Relaxed crystal structures

Cs3Zr7BCl20 (R-3c), relaxed in r2SCAN+rVV10:
{"group": "R-3c", "cell": {"a": 12.671, "c": 34.633}, "sites": [["Cs", "18d", 0.5, 0, 0], ["Zr", "6a", 0, 0, 0.25], ["Zr", "36f", 0.006, 0.1511, 0.0386], ["B", "6b", 0, 0, 0], ["Cl", "12c", 0, 0, 0.179], ["Cl", "18e", 0.1871, 0, 0.25], ["Cl", "18e", 0.6535, 0, 0.25], ["Cl", "36f", 0.0059, 0.1655, 0.9152], ["Cl", "36f", 0.0056, 0.4942, 0.1664]]}

CsZr6BCl14 (Cmce), relaxed in r2SCAN+rVV10:
{"group": "Cmce", "cell": {"a": 14.152, "b": 12.653, "c": 11.693}, "sites": [["Cs", "4a", 0, 0, 0], ["B", "4b", 0, 0.5, 0], ["Zr", "16g", 0.383, 0.0727, 0.8847], ["Zr", "8f", 0, 0.3521, 0.8902], ["Cl", "16g", 0.1251, 0.0855, 0.2499], ["Cl", "16g", 0.1251, 0.2538, 0.0044], ["Cl", "8e", 0.25, 0.3443, 0.25], ["Cl", "8f", 0, 0.1639, 0.757], ["Cl", "8d", 0.2475, 0, 0]]}

CrZr6Cl12 (R-3), relaxed in r2SCAN+rVV10:
{"group": "R-3", "cell": {"a": 13.452, "c": 8.875}, "sites": [["Cr", "3a", 0, 0, 0], ["Zr", "18f", 0.1607, 0.0442, 0.1611], ["Cl", "18f", 0.304, 0.2252, 0.0022], ["Cl", "18f", 0.1291, 0.1783, 0.3328]]}

Y5Zr2BCl12 (P-1), relaxed in r2SCAN+rVV10:
{"group": "P-1", "cell": {"a": 8.333, "b": 8.336, "c": 8.486, "alpha": 109.08, "beta": 106.4, "gamma": 107.36}, "sites": [["B", "1a", 0, 0, 0], ["Y", "1h", 0.5, 0.5, 0.5], ["Zr", "2i", 0.302, 0.0379, 0.1054], ["Y", "2i", 0.1077, 0.325, 0.0352], ["Y", "2i", 0.0226, 0.1097, 0.317], ["Cl", "2i", 0.3275, 0.9276, 0.79], ["Cl", "2i", 0.7621, 0.3004, 0.9185], ["Cl", "2i", 0.9174, 0.7663, 0.3108], ["Cl", "2i", 0.4706, 0.3864, 0.1541], ["Cl", "2i", 0.1577, 0.4844, 0.3962], ["Cl", "2i", 0.3786, 0.1463, 0.4588]]}

LiZr6BCl12 (R-3), relaxed in r2SCAN+rVV10:
{"group": "R-3", "cell": {"a": 13.037, "c": 8.972}, "sites": [["B", "3a", 0, 0, 0], ["Li", "3b", 0, 0, 0.5], ["Zr", "18f", 0.1576, 0.0428, 0.1443], ["Cl", "18f", 0.3136, 0.2321, 0.0041], ["Cl", "18f", 0.1267, 0.175, 0.3323]]}

BeHf4Zr2Cl12 (P-1), relaxed in r2SCAN+rVV10:
{"group": "P-1", "cell": {"a": 8.08, "b": 8.082, "c": 8.067, "alpha": 107.59, "beta": 107.8, "gamma": 107.4}, "sites": [["Be", "1a", 0, 0, 0], ["Zr", "2i", 0.3135, 0.0373, 0.1098], ["Hf", "2i", 0.1087, 0.3107, 0.038], ["Hf", "2i", 0.0385, 0.1089, 0.3117], ["Cl", "2i", 0.3063, 0.9184, 0.7676], ["Cl", "2i", 0.7778, 0.317, 0.9228], ["Cl", "2i", 0.9228, 0.7752, 0.3125], ["Cl", "2i", 0.4565, 0.3811, 0.1504], ["Cl", "2i", 0.1519, 0.4574, 0.3792], ["Cl", "2i", 0.3774, 0.1524, 0.4629]]}

BeTh4Zr2Cl12 (P-1), relaxed in r2SCAN+rVV10:
{"group": "P-1", "cell": {"a": 8.452, "b": 8.766, "c": 9.003, "alpha": 111.72, "beta": 106.14, "gamma": 108.53}, "sites": [["Be", "1a", 0, 0, 0], ["Zr", "2i", 0.3102, 0.0404, 0.107], ["Th", "2i", 0.136, 0.3418, 0.0568], ["Th", "2i", 0.0405, 0.1322, 0.3294], ["Cl", "2i", 0.3292, 0.9275, 0.7995], ["Cl", "2i", 0.7646, 0.2899, 0.9262], ["Cl", "2i", 0.9057, 0.7722, 0.2961], ["Cl", "2i", 0.4889, 0.378, 0.1744], ["Cl", "2i", 0.1516, 0.4939, 0.3934], ["Cl", "2i", 0.39, 0.1579, 0.4419]]}

BeHf4Zr2Cl12 (P-1), relaxed in r2SCANh:
{"group": "P-1", "cell": {"a": 8.156, "b": 8.148, "c": 8.139, "alpha": 107.41, "beta": 107.71, "gamma": 107.11}, "sites": [["Be", "1a", 0, 0, 0], ["Zr", "2i", 0.309, 0.0345, 0.1086], ["Hf", "2i", 0.1066, 0.3067, 0.0354], ["Hf", "2i", 0.0356, 0.1072, 0.3076], ["Cl", "2i", 0.3075, 0.9184, 0.7726], ["Cl", "2i", 0.7815, 0.3181, 0.9224], ["Cl", "2i", 0.9233, 0.7794, 0.3137], ["Cl", "2i", 0.4498, 0.3744, 0.1473], ["Cl", "2i", 0.148, 0.4514, 0.3729], ["Cl", "2i", 0.3707, 0.149, 0.4572]]}

BeHf4Zr2Cl12 (P1), relaxed in r2SCAN+rVV10:
{"group": "P1", "cell": {"a": 8.075, "b": 8.085, "c": 8.076, "alpha": 107.52, "beta": 107.69, "gamma": 107.65}, "sites": [["Be", "1a", 0.0002, -0.0004, 0.0004], ["Zr", "1a", 0.3141, 0.0369, 0.1102], ["Hf", "1a", 0.109, 0.3101, 0.0379], ["Hf", "1a", 0.0393, 0.1088, 0.3118], ["Hf", "1a", 0.689, 0.9613, 0.8914], ["Zr", "1a", 0.8902, 0.6859, 0.9623], ["Hf", "1a", 0.9629, 0.8912, 0.6895], ["Cl", "1a", 0.3115, 0.9217, 0.7704], ["Cl", "1a", 0.7729, 0.3078, 0.9209], ["Cl", "1a", 0.9218, 0.7782, 0.3169], ["Cl", "1a", 0.6925, 0.0802, 0.2272], ["Cl", "1a", 0.2269, 0.684, 0.0795], ["Cl", "1a", 0.0765, 0.225, 0.6876], ["Cl", "1a", 0.4573, 0.3816, 0.1505], ["Cl", "1a", 0.1508, 0.457, 0.3777], ["Cl", "1a", 0.3786, 0.1543, 0.4632], ["Cl", "1a", 0.5375, 0.6234, 0.8475], ["Cl", "1a", 0.8481, 0.543, 0.6171], ["Cl", "1a", 0.622, 0.8496, 0.5427]]}
